Relaxed structures: Cmcm Hf3AlN(001) on Fm-3m ThO2(111)

4 cells of Hf3AlN(001) on 6 of ThO2(111), with [100] along [1-21]; the film is strained by +4.7% and +3.9% in the plane and −2.7% along its normal. The learned potential PET-MAD placed the film on the substrate, for up to three pairs of terminations. DFT then relaxed up to 6 Å on each side of the interface, with the rest of the substrate held and the rest of the film rigid, and the same atoms of each slab alone.

The interface (12 Al, 36 Hf, 12 N, 72 O and 36 Th atoms), relaxed in r2SCAN+rVV10:
168
Lattice="0 6.8458 0 -11.8573 0 0 0 0 44.8" pbc="T T F"
O -7.91 0.001 6.958
O -3.957 0.001 6.958
O -0.005 0.001 6.958
O -9.886 3.424 6.958
O -5.933 3.424 6.958
O -1.981 3.424 6.958
Th -9.884 1.14 7.694
Th -5.931 1.14 7.694
Th -1.979 1.14 7.694
Th -7.908 4.563 7.694
Th -3.955 4.563 7.694
Th -0.003 4.563 7.694
O -7.906 2.284 8.535
O -3.954 2.284 8.535
O -0.001 2.284 8.535
O -9.882 5.707 8.535
O -5.93 5.707 8.535
O -1.977 5.707 8.535
O -9.881 1.141 10.045
O -5.928 1.141 10.045
O -1.976 1.141 10.045
O -7.905 4.563 10.045
O -3.952 4.563 10.045
O 0 4.563 10.045
Th -7.907 2.282 10.863
Th -3.955 2.282 10.863
Th -0.002 2.282 10.863
Th -9.883 5.705 10.863
Th -5.931 5.705 10.863
Th -1.978 5.705 10.863
O -7.905 0 11.68
O -3.952 0 11.68
O 0 0 11.68
O -9.881 3.423 11.68
O -5.929 3.423 11.68
O -1.976 3.423 11.68
O -7.905 2.282 13.293
O -3.952 2.282 13.293
O 0 2.282 13.293
O -9.881 5.705 13.293
O -5.929 5.705 13.293
O -1.976 5.705 13.293
Th -7.905 0 14.1
Th -3.952 0 14.1
Th 0 0 14.1
Th -9.881 3.423 14.1
Th -5.929 3.423 14.1
Th -1.976 3.423 14.1
O -9.881 1.141 14.907
O -5.929 1.141 14.907
O -1.976 1.141 14.907
O -7.905 4.564 14.907
O -3.952 4.564 14.907
O 0 4.564 14.907
O -7.905 0 16.52
O -3.952 0 16.52
O 0 0 16.52
O -9.881 3.423 16.52
O -5.929 3.423 16.52
O -1.976 3.423 16.52
Th -9.881 1.141 17.327
Th -5.929 1.141 17.327
Th -1.976 1.141 17.327
Th -7.905 4.564 17.327
Th -3.952 4.564 17.327
Th 0 4.564 17.327
O -7.905 2.282 18.134
O -3.952 2.282 18.134
O 0 2.282 18.134
O -9.881 5.705 18.134
O -5.929 5.705 18.134
O -1.976 5.705 18.134
O -9.876 1.143 19.734
O -5.933 1.13 19.749
O -7.898 4.552 19.738
O -3.95 4.56 19.745
O -1.98 1.159 19.755
O -0.006 4.57 19.752
Th -3.955 2.267 20.546
Th -5.928 5.697 20.546
Th -11.823 2.306 20.554
Th -7.922 2.27 20.558
Th -9.888 5.676 20.552
Th -1.986 5.743 20.556
O -11.821 0.043 21.346
O -9.85 3.416 21.346
O -5.918 3.4 21.371
O -1.983 3.457 21.387
O -7.951 6.798 21.374
O -3.977 6.838 21.367
O -7.974 2.211 22.94
O -5.953 5.729 22.918
O -1.968 5.881 22.927
O -3.954 2.191 22.97
O -11.738 2.394 22.967
O -9.93 5.58 23.009
Th -11.829 0.096 23.75
Th -5.853 3.379 23.734
Th -2.02 3.549 23.717
Th -7.957 6.714 23.735
Th -4.019 6.826 23.813
Th -9.806 3.32 23.868
O -3.933 4.603 24.247
O -7.82 4.404 24.521
O -9.817 1.002 24.637
O -6.09 1.095 24.574
O -1.771 1.436 24.601
O -0.313 4.783 24.794
Hf -6.72 0.881 26.601
Hf -1.167 1.873 26.61
Hf -7.173 4.237 26.606
Hf -0.95 5.452 26.654
N -8.37 5.995 26.822
Hf -9.889 0.725 26.911
N -8.343 2.388 26.867
N -2.451 3.803 26.883
N -2.527 0.278 27.019
Hf -3.96 5.532 27.352
Hf -3.968 2.167 27.49
Hf -9.95 4.045 27.497
Al -5.573 0.489 29.138
Al -11.427 2.1 29.072
Hf -7.955 2.331 29.119
Hf -1.85 3.87 29.148
Al -5.617 3.999 29.13
Hf -7.994 5.746 29.101
Al -11.419 5.838 29.081
Hf -2.008 0.476 29.183
Hf -9.999 3.974 30.829
Hf -9.931 0.547 30.925
Hf -4.038 2.251 30.854
Hf -4.016 5.64 30.859
N -2.548 0.533 31.283
N -8.477 2.245 31.283
N -2.548 3.956 31.283
N -8.477 5.668 31.283
Hf -7 0.534 31.697
Hf -1.071 2.246 31.697
Hf -7 3.957 31.697
Hf -1.071 5.669 31.697
Al -11.354 0.534 33.413
Hf -3.107 0.536 33.43
Hf -9.036 2.248 33.43
Al -5.426 2.246 33.413
Al -11.354 3.957 33.413
Hf -3.107 3.959 33.43
Hf -9.036 5.671 33.43
Al -5.426 5.669 33.413
Hf -6.997 0.536 35.151
Hf -1.068 2.248 35.151
Hf -6.997 3.959 35.151
Hf -1.068 5.67 35.151
N -2.527 0.536 35.539
N -8.455 2.248 35.539
N -2.527 3.959 35.539
N -8.455 5.671 35.539
Hf -9.969 0.534 35.982
Hf -4.04 2.246 35.982
Hf -9.969 3.957 35.982
Hf -4.04 5.669 35.982
Hf -2 0.533 37.605
Hf -7.929 2.245 37.605
Hf -2 3.956 37.605
Hf -7.929 5.667 37.605
Al -5.548 0.532 37.776
Al -11.477 2.244 37.776
Al -5.548 3.955 37.776
Al -11.477 5.666 37.776

The strained slab of Cmcm Hf3AlN(001) alone (12 Al, 36 Hf and 12 N atoms), relaxed in r2SCAN+rVV10:
60
Lattice="0 6.8458 0 -11.8573 0 0 0 0 25.6" pbc="T T F"
Hf -6.943 0.606 7.253
Hf -1.015 2.317 7.253
Hf -6.943 4.029 7.253
Hf -1.015 5.74 7.253
N -2.428 0.607 7.447
N -8.357 2.318 7.449
N -2.428 4.029 7.447
N -8.357 5.741 7.449
Hf -9.855 0.608 7.933
Hf -3.927 2.319 7.932
Hf -9.855 4.031 7.933
Hf -3.928 5.742 7.932
Al -5.507 0.607 9.66
Hf -1.922 0.607 9.707
Al -11.437 2.318 9.66
Hf -7.849 2.318 9.707
Al -5.507 4.03 9.66
Hf -1.922 4.03 9.707
Al -11.437 5.741 9.66
Hf -7.849 5.741 9.707
Hf -9.925 0.607 11.425
Hf -3.997 2.318 11.426
Hf -9.925 4.03 11.425
Hf -3.997 5.741 11.426
N -2.514 0.606 11.844
N -8.443 2.318 11.844
N -2.514 4.029 11.844
N -8.443 5.741 11.844
Hf -6.966 0.607 12.258
Hf -1.038 2.318 12.258
Hf -6.966 4.03 12.258
Hf -1.038 5.741 12.258
Al -11.321 0.607 13.974
Hf -3.074 0.609 13.992
Hf -9.002 2.321 13.992
Al -5.392 2.318 13.974
Al -11.321 4.03 13.974
Hf -3.074 4.032 13.992
Hf -9.002 5.744 13.992
Al -5.392 5.741 13.974
Hf -6.963 0.609 15.712
Hf -1.035 2.32 15.712
Hf -6.963 4.032 15.712
Hf -1.035 5.743 15.712
N -2.493 0.609 16.101
N -8.422 2.321 16.101
N -2.493 4.032 16.101
N -8.422 5.744 16.101
Hf -9.935 0.607 16.543
Hf -4.007 2.318 16.543
Hf -9.935 4.03 16.543
Hf -4.007 5.741 16.543
Hf -1.966 0.606 18.166
Hf -7.895 2.317 18.166
Hf -1.966 4.029 18.166
Hf -7.895 5.74 18.166
Al -5.515 0.605 18.337
Al -11.444 2.316 18.337
Al -5.515 4.028 18.337
Al -11.444 5.739 18.337

The interface (12 Al, 36 Hf, 12 N, 72 O and 36 Th atoms), relaxed in r2SCAN+rVV10:
168
Lattice="0 6.8458 0 -11.8573 0 0 0 0 44.8" pbc="T T F"
O -7.91 0.001 6.945
O -3.957 0.001 6.945
O -0.005 0.001 6.945
O -9.886 3.424 6.945
O -5.933 3.424 6.945
O -1.981 3.424 6.945
Th -9.884 1.14 7.681
Th -5.931 1.14 7.681
Th -1.979 1.14 7.681
Th -7.908 4.563 7.681
Th -3.955 4.563 7.681
Th -0.003 4.563 7.681
O -7.906 2.284 8.521
O -3.954 2.284 8.521
O -0.001 2.284 8.521
O -9.882 5.707 8.521
O -5.93 5.707 8.521
O -1.977 5.707 8.521
O -9.881 1.141 10.032
O -5.928 1.141 10.032
O -1.976 1.141 10.032
O -7.905 4.563 10.032
O -3.952 4.563 10.032
O 0 4.563 10.032
Th -7.907 2.282 10.85
Th -3.955 2.282 10.85
Th -0.002 2.282 10.85
Th -9.883 5.705 10.85
Th -5.931 5.705 10.85
Th -1.978 5.705 10.85
O -7.905 0 11.666
O -3.952 0 11.666
O 0 0 11.666
O -9.881 3.423 11.666
O -5.929 3.423 11.666
O -1.976 3.423 11.666
O -7.905 2.282 13.28
O -3.952 2.282 13.28
O 0 2.282 13.28
O -9.881 5.705 13.28
O -5.929 5.705 13.28
O -1.976 5.705 13.28
Th -7.905 0 14.087
Th -3.952 0 14.087
Th 0 0 14.087
Th -9.881 3.423 14.087
Th -5.929 3.423 14.087
Th -1.976 3.423 14.087
O -9.881 1.141 14.893
O -5.929 1.141 14.893
O -1.976 1.141 14.893
O -7.905 4.564 14.893
O -3.952 4.564 14.893
O 0 4.564 14.893
O -7.905 0 16.507
O -3.952 0 16.507
O 0 0 16.507
O -9.881 3.423 16.507
O -5.929 3.423 16.507
O -1.976 3.423 16.507
Th -9.881 1.141 17.314
Th -5.929 1.141 17.314
Th -1.976 1.141 17.314
Th -7.905 4.564 17.314
Th -3.952 4.564 17.314
Th 0 4.564 17.314
O -7.905 2.282 18.121
O -3.952 2.282 18.121
O 0 2.282 18.121
O -9.881 5.705 18.121
O -5.929 5.705 18.121
O -1.976 5.705 18.121
O -9.899 1.13 19.731
O -1.964 1.146 19.72
O -11.847 4.55 19.731
O -7.904 4.549 19.73
O -3.949 4.578 19.747
O -5.922 1.163 19.752
Th -7.903 2.263 20.537
Th -3.917 2.318 20.538
Th 0 2.26 20.538
Th -9.886 5.688 20.541
Th -5.951 5.747 20.545
Th -1.973 5.69 20.546
O -3.882 0.061 21.348
O -1.924 3.419 21.339
O -7.969 6.827 21.311
O -9.848 3.379 21.37
O -5.931 3.472 21.38
O -0.056 6.802 21.384
O -0.012 2.226 22.942
O -9.956 5.704 22.932
O -5.928 6.008 22.87
O -7.846 2.121 22.982
O -3.858 2.434 22.953
O -2.038 5.572 23.064
Th -3.953 0.13 23.73
Th -9.784 3.326 23.748
Th -5.952 3.537 23.725
Th -1.83 3.336 23.811
Th -0.013 6.716 23.797
Th -8.005 6.794 23.814
O -7.868 4.568 24.003
O -10.069 1.038 24.615
O -1.916 1.057 24.592
O -11.71 4.355 24.692
O -5.518 1.534 24.881
O -4.632 5.042 24.902
Al -2.207 0.838 26.505
Hf -11.023 4.234 26.716
Hf -10.337 0.65 26.815
Hf -4.895 2.083 26.782
Al -8.324 2.677 26.82
Al -8.344 5.48 26.846
Hf -4.652 5.62 26.847
Al -2.412 3.791 26.945
Hf -6.82 0.536 28.497
Hf -0.872 5.829 28.476
Hf -0.753 2.277 28.575
Hf -6.651 3.99 28.599
N -11.162 0.616 28.934
N -5.262 2.254 28.986
N -11.226 4.05 28.954
N -5.249 5.691 29.002
Hf -3.809 0.565 29.331
Hf -9.772 5.718 29.346
Hf -9.734 2.348 29.352
Hf -3.799 3.968 29.417
Hf -11.751 0.58 31.109
Al -8.172 0.585 31.089
Hf -5.848 2.246 31.122
Al -2.213 2.276 31.107
Hf -11.789 4.027 31.105
Al -8.145 4.014 31.099
Hf -5.838 5.749 31.127
Al -2.224 5.725 31.096
Hf -3.771 0.583 32.852
Hf -9.7 2.295 32.852
Hf -3.771 4.006 32.852
Hf -9.7 5.718 32.852
N -11.176 0.583 33.261
N -5.248 2.294 33.261
N -11.176 4.006 33.261
N -5.248 5.717 33.261
Hf -6.724 0.585 33.662
Hf -0.795 2.296 33.662
Hf -6.724 4.007 33.662
Hf -0.795 5.719 33.662
Hf -10.637 0.586 35.403
Al -2.338 0.583 35.42
Al -8.266 2.294 35.42
Hf -4.708 2.298 35.403
Hf -10.637 4.009 35.403
Al -2.338 4.006 35.42
Al -8.266 5.717 35.42
Hf -4.708 5.721 35.403
Hf -6.701 0.588 37.197
Hf -0.773 2.3 37.197
Hf -6.701 4.011 37.197
Hf -0.773 5.722 37.197
N -11.12 0.585 37.657
N -5.191 2.296 37.657
N -11.12 4.008 37.657
N -5.191 5.719 37.657
Hf -3.759 0.58 37.841
Hf -9.687 2.291 37.841
Hf -3.759 4.002 37.841
Hf -9.687 5.714 37.841

The strained slab of Cmcm Hf3AlN(001) alone (12 Al, 36 Hf and 12 N atoms), relaxed in r2SCAN+rVV10:
60
Lattice="0 6.8458 0 -11.8573 0 0 0 0 25.6" pbc="T T F"
Al -2.342 0.597 7.185
Al -8.271 2.31 7.185
Al -2.342 4.019 7.185
Al -8.27 5.729 7.184
Hf -10.639 0.595 7.421
Hf -4.711 2.308 7.421
Hf -10.64 4.021 7.421
Hf -4.711 5.731 7.421
Hf -6.737 0.597 9.01
Hf -0.808 2.308 9.011
Hf -6.736 4.02 9.011
Hf -0.808 5.731 9.011
N -11.149 0.597 9.473
N -5.22 2.308 9.473
N -11.149 4.02 9.473
N -5.22 5.731 9.473
Hf -3.756 0.597 9.887
Hf -9.685 2.308 9.887
Hf -3.756 4.02 9.887
Hf -9.684 5.731 9.887
Hf -11.733 0.597 11.61
Al -8.115 0.597 11.612
Hf -5.804 2.308 11.61
Al -2.186 2.308 11.612
Hf -11.733 4.019 11.61
Al -8.115 4.019 11.612
Hf -5.805 5.731 11.61
Al -2.186 5.731 11.612
Hf -3.751 0.596 13.349
Hf -9.679 2.308 13.349
Hf -3.751 4.019 13.349
Hf -9.679 5.731 13.349
N -11.156 0.596 13.758
N -5.227 2.307 13.758
N -11.156 4.019 13.758
N -5.227 5.73 13.758
Hf -6.703 0.598 14.159
Hf -0.775 2.309 14.159
Hf -6.703 4.021 14.159
Hf -0.775 5.732 14.159
Hf -10.616 0.599 15.9
Al -2.317 0.596 15.917
Al -8.246 2.307 15.917
Hf -4.688 2.311 15.9
Hf -10.616 4.022 15.9
Al -2.317 4.019 15.917
Al -8.246 5.73 15.917
Hf -4.688 5.734 15.9
Hf -6.681 0.601 17.694
Hf -0.752 2.313 17.694
Hf -6.681 4.024 17.694
Hf -0.752 5.736 17.694
N -11.1 0.598 18.153
N -5.171 2.31 18.153
N -11.1 4.021 18.153
N -5.171 5.732 18.153
Hf -3.738 0.593 18.338
Hf -9.667 2.304 18.338
Hf -3.738 4.015 18.338
Hf -9.667 5.727 18.338
